Relaxed structures from a DFT study of these cases:
- W (Im-3m)
- pseudomorphic W on Ti(0001)

They can include metastable forms and reference structures, such as a clean host or a free molecule. Learned potentials proposed many of the starting structures, and made any amorphous part.

Whole layers (Ti8W, net moment 1.3 μB), relaxed in r2SCAN+rVV10 with the first 2 atoms held:
9
Lattice="2.928 0 0 1.464 2.5357 0 0 0 38.2" pbc="T T F"
Ti 0 0 2
Ti 2.928 1.691 4.313
Ti 1.464 2.535 6.681
Ti 2.928 1.688 8.986
Ti 1.464 2.532 11.296
Ti 2.928 1.685 13.622
Ti 1.464 2.521 15.906
Ti 2.928 1.737 18.288
W 1.464 1.739 20.443

Whole layers (Ti8W, net moment 1.3 μB), relaxed in r2SCAN+rVV10 with the first 2 atoms held:
9
Lattice="2.928 0 0 1.464 2.5357 0 0 0 38.2" pbc="T T F"
Ti 0 0 2
Ti 2.928 1.691 4.313
Ti 0 0 6.681
Ti 2.928 1.69 8.983
Ti 1.464 2.535 11.308
Ti 2.928 1.689 13.594
Ti 1.464 2.534 15.969
Ti 2.928 1.689 18.254
W 1.464 0.844 20.538

Whole layers (Ti8W, net moment 0.7 μB), relaxed in PBEsol with the first 2 atoms held:
9
Lattice="2.9011 0 0 1.4506 2.5124 0 0 0 37.8489" pbc="T T F"
Ti 0 0 1.982
Ti 2.901 1.675 4.273
Ti 1.451 2.511 6.596
Ti 2.901 1.672 8.89
Ti 1.451 2.509 11.181
Ti 2.901 1.669 13.485
Ti 1.451 2.491 15.753
Ti 2.901 1.745 18.119
W 1.451 1.745 20.264

Whole layers (Ti8W, net moment 0.6 μB), relaxed in rev-vdW-DF2 with the first 2 atoms held:
9
Lattice="2.9159 0 0 1.458 2.5253 0 0 0 38.0422" pbc="T T F"
Ti 0 0 1.992
Ti 2.916 1.683 4.295
Ti 1.458 2.524 6.632
Ti 2.916 1.681 8.938
Ti 1.458 2.522 11.242
Ti 2.916 1.678 13.558
Ti 1.458 2.504 15.84
Ti 2.916 1.747 18.216
W 1.458 1.746 20.374

Whole layers (Ti8W, net moment 1.1 μB), relaxed in RPBE with the first 2 atoms held:
9
Lattice="2.9669 0 0 1.4835 2.5694 0 0 0 38.7077" pbc="T T F"
Ti 0 0 2.027
Ti 2.967 1.713 4.37
Ti 1.483 2.568 6.752
Ti 2.967 1.71 9.095
Ti 1.483 2.565 11.441
Ti 2.967 1.706 13.801
Ti 1.483 2.554 16.119
Ti 2.967 1.768 18.549
W 1.483 1.77 20.715

Whole layers (Ti8W2, net moment 1.3 μB), relaxed in r2SCAN+rVV10 with the first 2 atoms held:
10
Lattice="2.928 0 0 1.464 2.5357 0 0 0 38.2" pbc="T T F"
Ti 0 0 2
Ti 2.928 1.691 4.313
Ti 0 0.001 6.681
Ti 2.928 1.692 8.985
Ti 2.928 0.002 11.297
Ti 2.928 1.694 13.618
Ti 2.928 0.013 15.922
Ti 2.928 1.694 18.265
W 1.464 1.704 20.506
W 2.928 1.709 22.569

Whole layers (Ti8W2, net moment 0.7 μB), relaxed in PBEsol with the first 2 atoms held:
10
Lattice="2.9011 0 0 1.4506 2.5124 0 0 0 37.8489" pbc="T T F"
Ti 0 0 1.982
Ti 2.901 1.675 4.273
Ti 1.451 2.509 6.596
Ti 2.902 1.669 8.889
Ti 1.452 2.507 11.181
Ti 2.903 1.666 13.483
Ti 0.002 0.001 15.765
Ti 2.904 1.66 18.102
W 1.455 1.664 20.321
W 2.906 1.667 22.406

Whole layers (Ti8W2, net moment 0.6 μB), relaxed in rev-vdW-DF2 with the first 2 atoms held:
10
Lattice="2.9159 0 0 1.458 2.5253 0 0 0 38.0422" pbc="T T F"
Ti 0 0 1.992
Ti 2.916 1.683 4.295
Ti 1.458 2.525 6.632
Ti 2.916 1.683 8.937
Ti 2.916 0.001 11.241
Ti 2.916 1.683 13.556
Ti 2.916 0.011 15.851
Ti 2.916 1.679 18.198
W 1.458 1.682 20.433
W 2.916 1.686 22.53

Whole layers (Ti8W2, net moment 1.1 μB), relaxed in RPBE with the first 2 atoms held:
10
Lattice="2.9669 0 0 1.4835 2.5694 0 0 0 38.7077" pbc="T T F"
Ti 0 0 2.027
Ti 2.967 1.713 4.37
Ti 1.484 2.568 6.753
Ti 2.967 1.71 9.098
Ti 1.484 2.567 11.445
Ti 2.967 1.709 13.802
Ti 2.968 0.004 16.142
Ti 2.968 1.708 18.524
W 1.484 1.713 20.797
W 2.968 1.717 22.877

Whole layers (Ti8W3, net moment 1.3 μB), relaxed in r2SCAN+rVV10 with the first 2 atoms held:
11
Lattice="2.928 0 0 1.464 2.5357 0 0 0 38.2" pbc="T T F"
Ti 0 0 2
Ti 2.928 1.691 4.313
Ti 1.464 2.534 6.681
Ti 2.928 1.688 8.986
Ti 1.464 2.532 11.299
Ti 2.928 1.685 13.617
Ti 1.464 2.531 15.922
Ti 2.928 1.685 18.274
W 1.464 1.685 20.504
W 2.928 1.689 22.721
W 1.464 1.69 24.823

Whole layers (Ti8W3, net moment 0.7 μB), relaxed in PBEsol with the first 2 atoms held:
11
Lattice="2.9011 0 0 1.4506 2.5124 0 0 0 37.8489" pbc="T T F"
Ti 0 0 1.982
Ti 2.901 1.675 4.273
Ti 0 0 6.595
Ti 2.901 1.675 8.889
Ti 2.901 0.001 11.181
Ti 2.901 1.673 13.48
Ti 2.901 0.001 15.766
Ti 2.901 1.69 18.104
W 1.451 1.691 20.321
W 2.901 1.69 22.539
W 1.451 1.689 24.66

Whole layers (Ti8W3, net moment 0.6 μB), relaxed in rev-vdW-DF2 with the first 2 atoms held:
11
Lattice="2.9159 0 0 1.458 2.5253 0 0 0 38.0422" pbc="T T F"
Ti 0 0 1.992
Ti 2.916 1.683 4.295
Ti 1.458 2.525 6.632
Ti 2.916 1.682 8.938
Ti 1.458 2.525 11.243
Ti 2.916 1.679 13.555
Ti 1.458 2.523 15.855
Ti 2.916 1.693 18.203
W 1.458 1.693 20.434
W 2.916 1.693 22.667
W 1.458 1.69 24.799

Whole layers (Ti8W3, net moment 1.1 μB), relaxed in RPBE with the first 2 atoms held:
11
Lattice="2.9669 0 0 1.4835 2.5694 0 0 0 38.7077" pbc="T T F"
Ti 0 0 2.027
Ti 2.967 1.713 4.37
Ti 1.484 2.569 6.753
Ti 2.967 1.712 9.097
Ti 1.484 2.568 11.445
Ti 2.967 1.709 13.799
Ti 1.484 2.567 16.138
Ti 2.968 1.716 18.534
W 1.484 1.715 20.788
W 2.968 1.716 23.033
W 1.484 1.715 25.151

Whole layers (Ti8W, net moment 2.5 μB), relaxed in r2SCAN+rVV10 with the first 2 atoms held:
9
Lattice="2.928 0 0 1.464 2.5357 0 0 0 38.2" pbc="T T F"
Ti 0 0 2
Ti 2.928 1.691 4.313
Ti 1.464 2.535 6.681
Ti 2.928 1.69 8.984
Ti 1.464 2.531 11.297
Ti 2.928 1.686 13.617
Ti 2.928 0.01 15.917
W 2.928 1.197 18.217
Ti 1.464 1.293 20.379

Whole layers (Ti8W, net moment 2.8 μB), relaxed in r2SCAN+rVV10 with the first 2 atoms held:
9
Lattice="2.928 0 0 1.464 2.5357 0 0 0 38.2" pbc="T T F"
Ti 0 0 2
Ti 2.928 1.691 4.313
Ti 2.928 0.006 6.682
Ti 2.928 1.697 8.983
Ti 2.928 0.009 11.3
Ti 2.928 1.704 13.608
Ti 1.464 2.531 15.949
W 2.928 2.495 18.139
Ti 1.464 2.49 20.24

Whole layers (Ti8W, net moment 1.6 μB), relaxed in PBEsol with the first 2 atoms held:
9
Lattice="2.9011 0 0 1.4506 2.5124 0 0 0 37.8489" pbc="T T F"
Ti 0 0 1.982
Ti 2.901 1.675 4.273
Ti 2.901 0.002 6.596
Ti 2.901 1.673 8.887
Ti 2.901 0.004 11.185
Ti 2.901 1.69 13.47
Ti 1.451 2.477 15.804
W 2.901 2.448 17.984
Ti 1.451 2.452 20.09

Whole layers (Ti8W, net moment 1.4 μB), relaxed in rev-vdW-DF2 with the first 2 atoms held:
9
Lattice="2.9159 0 0 1.458 2.5253 0 0 0 38.0422" pbc="T T F"
Ti 0 0 1.992
Ti 2.916 1.683 4.295
Ti 1.458 2.524 6.632
Ti 2.916 1.678 8.936
Ti 1.458 2.524 11.245
Ti 2.916 1.69 13.546
Ti 1.458 2.484 15.888
W 2.916 2.455 18.084
Ti 1.458 2.459 20.206

Whole layers (Ti8W, net moment 2.4 μB), relaxed in RPBE with the first 2 atoms held:
9
Lattice="2.9669 0 0 1.4835 2.5694 0 0 0 38.7077" pbc="T T F"
Ti 0 0 2.027
Ti 2.967 1.713 4.37
Ti 2.967 0.003 6.752
Ti 2.967 1.715 9.093
Ti 2.967 0.006 11.446
Ti 2.967 1.724 13.785
Ti 1.483 2.549 16.174
W 2.967 2.513 18.389
Ti 1.483 2.515 20.518
